Relaxed surfaces of N5ScHf5Hg3 (P3m1)

Miller indices refer to the conventional cell with roughly a = 3.2 Å, c = 23.2 Å. A slab's termination, or an adsorbate's site, needn't be the most stable one. Unless it was free, the lattice is the bulk crystal's, which may come from another functional.

A (0001) slab (5 Hf, 3 Hg, 5 N and 1 Sc atoms), relaxed in r2SCAN with the first 9 atoms held:
14
Lattice="3.2054 0 0 -1.6027 2.776 0 0 0 35.492" pbc="T T F"
Hf 0 1.851 12.685
N 1.603 0.925 13.95
Hf 0 0 15.211
N 0 1.851 16.547
Hf 1.603 0.925 17.87
N 0 0 19.134
Sc 0 1.851 20.429
N 1.603 0.925 21.777
Hf 0 0 23.068
Hg 0 0 7.393
Hg 0 0 10.31
N 0 1.851 24.331
Hf 1.603 0.925 25.623
Hg 0 0 27.999

A (01-13) slab (20 Hf, 12 Hg, 20 N and 4 Sc atoms), relaxed in r2SCAN with the first 25 atoms held:
56
Lattice="3.2054 0 0 -1.6027 24.7474 0 0 0 27.277" pbc="T T F"
N 1.603 5.197 11.499
N 1.603 21.69 11.501
Hf 0 6.728 11.935
Hf 0 23.247 11.927
Hg 1.603 9.277 12.006
N 0 0.002 12.373
Hg 0 15.507 12.728
Sc 1.603 1.533 12.809
Hf 1.603 18.053 12.801
N 0 3.113 13.226
N 0 19.556 13.246
Hf 1.603 4.64 13.664
Hg 0 12.859 13.674
Hf 1.603 21.054 13.694
N 0 6.131 14.113
N 0 22.625 14.115
Hf 1.603 7.662 14.549
Hf 1.603 24.182 14.541
Hg 0 10.211 14.62
N 1.603 0.936 14.987
Hg 1.603 16.441 15.342
Sc 0 2.467 15.423
Hf 0 18.987 15.415
N 1.603 4.048 15.84
N 1.603 20.49 15.861
Hg 0 13.907 7.205
Hf 1.603 16.388 7.692
N 0 17.848 7.917
Hg 0 11.054 7.952
Hf 1.603 19.246 8.588
N 0 20.851 8.876
Hg 0 8.329 9.309
Hf 1.603 22.282 9.447
N 0 23.804 9.769
Hg 1.603 14.506 10.064
Hf 0 17.097 10.166
Sc 0 0.629 10.289
N 1.603 2.206 10.644
N 1.603 18.634 10.655
Hg 1.603 11.817 10.809
Hf 0 20.125 11.118
Hf 0 3.66 11.177
Hf 0 5.548 16.226
Hf 0 22.054 16.167
Hg 1.603 13.853 16.489
N 1.603 7.035 16.706
N 1.603 23.528 16.781
Hf 1.603 0.353 17.035
Hf 0 8.611 17.202
Hg 1.603 11.205 17.428
N 0 1.797 17.568
Sc 1.603 3.387 17.926
N 0 4.872 18.405
Hf 1.603 6.414 18.753
N 0 7.806 19.45
Hf 1.603 9.244 19.661

A (01-13) slab (20 Hf, 12 Hg, 20 N and 4 Sc atoms), relaxed in r2SCAN with the first 23 atoms held:
56
Lattice="3.2054 0 0 -1.6027 24.7474 0 0 0 25.1012" pbc="T T F"
N 1.603 2.179 10.612
N 1.603 18.621 10.632
Hf 0 3.706 11.049
Hg 1.603 11.925 11.06
Hf 0 20.12 11.079
N 1.603 5.197 11.499
N 1.603 21.69 11.501
Hf 0 6.728 11.935
Hf 0 23.247 11.927
Hg 1.603 9.277 12.006
N 0 0.002 12.373
Hg 0 15.507 12.728
Sc 1.603 1.533 12.809
Hf 1.603 18.053 12.801
N 0 3.113 13.226
N 0 19.556 13.246
Hf 1.603 4.64 13.664
Hg 0 12.859 13.674
Hf 1.603 21.054 13.694
N 0 6.131 14.113
N 0 22.625 14.115
Hf 1.603 7.662 14.549
Hf 1.603 24.182 14.541
Hg 0 13.789 7.346
Hf 1.603 16.31 7.696
Sc 0 24.561 7.729
N 0 17.755 7.901
N 0 1.265 8.049
Hg 0 10.951 8.201
Hf 1.603 2.734 8.576
Hf 1.603 19.18 8.551
N 0 4.284 8.804
N 0 20.761 8.88
Hg 0 8.214 9.225
Hf 1.603 5.69 9.335
Hf 1.603 22.225 9.27
N 0 23.79 9.772
Hg 1.603 14.537 10.12
Sc 0 0.576 10.236
Hf 0 17.098 10.174
Hg 0 10.237 14.591
N 1.603 0.907 15.032
Hf 0 19.048 15.391
Hg 1.603 16.533 15.512
Sc 0 2.561 15.611
N 1.603 4.1 15.804
N 1.603 20.458 15.934
Hf 0 5.609 16.188
Hf 0 22.013 16.165
Hg 1.603 13.818 16.545
N 1.603 23.443 16.699
N 1.603 7.033 16.829
Hf 0 8.486 17.013
Hf 1.603 0.373 17.113
N 0 1.56 17.42
Hg 1.603 11 17.376

A (01-12) slab (20 Hf, 12 Hg, 20 N and 4 Sc atoms), relaxed in r2SCAN with the first 28 atoms held:
56
Lattice="3.2054 0 0 0 23.9563 0 0 0 29.1059" pbc="T T F"
N 1.603 21.656 12.006
Hf 1.603 4.472 12.295
Hg 0 15.375 12.551
Hf 0 23.157 12.599
N 0 5.905 12.905
Hf 1.603 17.899 12.901
N 1.603 0.645 13.206
Hg 0 12.641 13.202
Hf 1.603 7.379 13.505
N 0 19.344 13.508
Sc 0 2.12 13.806
Hg 0 9.905 13.854
Hf 1.603 20.785 14.116
N 1.603 3.645 14.394
N 0 22.3 14.706
Hf 0 5.115 14.995
Hg 1.603 16.019 15.251
Hf 1.603 23.801 15.3
N 1.603 6.548 15.605
Hf 0 18.542 15.601
N 0 1.289 15.907
Hg 1.603 13.284 15.903
Hf 0 8.022 16.205
N 1.603 19.987 16.208
Sc 1.603 2.763 16.507
Hg 1.603 10.548 16.554
Hf 0 21.428 16.816
N 0 4.289 17.095
Hf 1.603 16.905 7.622
N 0 18.296 7.992
Hf 1.603 19.597 8.857
N 0 21.141 9.304
Hg 1.603 14.714 9.64
Hf 1.603 22.49 10.029
Hf 0 17.245 10.133
Hg 1.603 11.941 10.193
N 0 0.009 10.521
N 1.603 18.714 10.833
Hg 1.603 9.162 11.089
Sc 1.603 1.506 11.194
Hf 0 20.154 11.452
N 0 3.057 11.676
N 1.603 22.877 17.49
Hf 1.603 5.735 17.644
Hf 0 0.474 17.882
Hg 0 16.779 18.023
N 0 7.16 18.282
N 1.603 1.859 18.565
Hf 1.603 8.67 18.94
Hg 0 13.994 18.898
Sc 0 3.392 19.098
Hg 0 11.213 19.438
N 1.603 4.821 19.735
Hf 0 6.313 20.245
N 1.603 7.624 21.091
Hf 0 9.028 21.45

A (01-11) slab (20 Hf, 12 Hg, 20 N and 4 Sc atoms), relaxed in r2SCAN with the first 37 atoms held:
56
Lattice="3.2054 0 0 -1.6027 23.4688 0 0 0 30.9283" pbc="T T F"
Hf 0 19.903 11.795
Sc 0 1.726 12.097
Hg 0 15.038 12.375
N 1.603 21.34 12.556
Hg 0 12.247 12.707
N 1.603 3.174 12.856
Hg 0 9.454 13.04
Hf 1.603 17.505 13.013
Hf 0 22.763 13.318
Hf 0 4.564 13.623
N 0 18.87 13.782
N 0 0.659 14.088
N 1.603 5.918 14.393
Hf 1.603 20.231 14.552
Sc 1.603 2.054 14.853
Hg 1.603 15.366 15.131
Hf 0 7.313 15.159
N 0 21.668 15.313
Hg 1.603 12.575 15.464
N 0 3.502 15.613
Hg 1.603 9.783 15.797
Hf 0 17.833 15.769
Hf 1.603 23.091 16.075
Hf 1.603 4.893 16.379
N 1.603 19.198 16.539
N 1.603 0.987 16.844
N 0 6.246 17.15
Hf 0 20.56 17.308
Sc 0 2.383 17.61
Hf 1.603 7.641 17.915
Hg 0 15.695 17.888
N 1.603 21.997 18.069
Hg 0 12.903 18.22
N 1.603 3.83 18.369
Hg 0 10.111 18.553
Hf 0 23.419 18.831
Hf 0 5.221 19.136
Hf 1.603 17.129 7.628
N 0 18.459 8.162
Hf 1.603 19.648 9.173
Hg 1.603 14.736 9.412
N 0 21.127 9.794
Hg 1.603 11.906 9.927
Hf 0 17.161 10.172
Hf 1.603 22.379 10.679
N 1.603 18.537 11.042
N 1.603 0.33 11.311
N 0 1.241 19.607
N 1.603 6.56 19.901
Sc 1.603 2.732 20.27
Hf 0 7.98 20.729
N 0 4.067 21.077
Hg 1.603 10.399 21.418
Hf 1.603 5.487 21.76
N 0 6.693 22.759
Hf 1.603 8.025 23.28
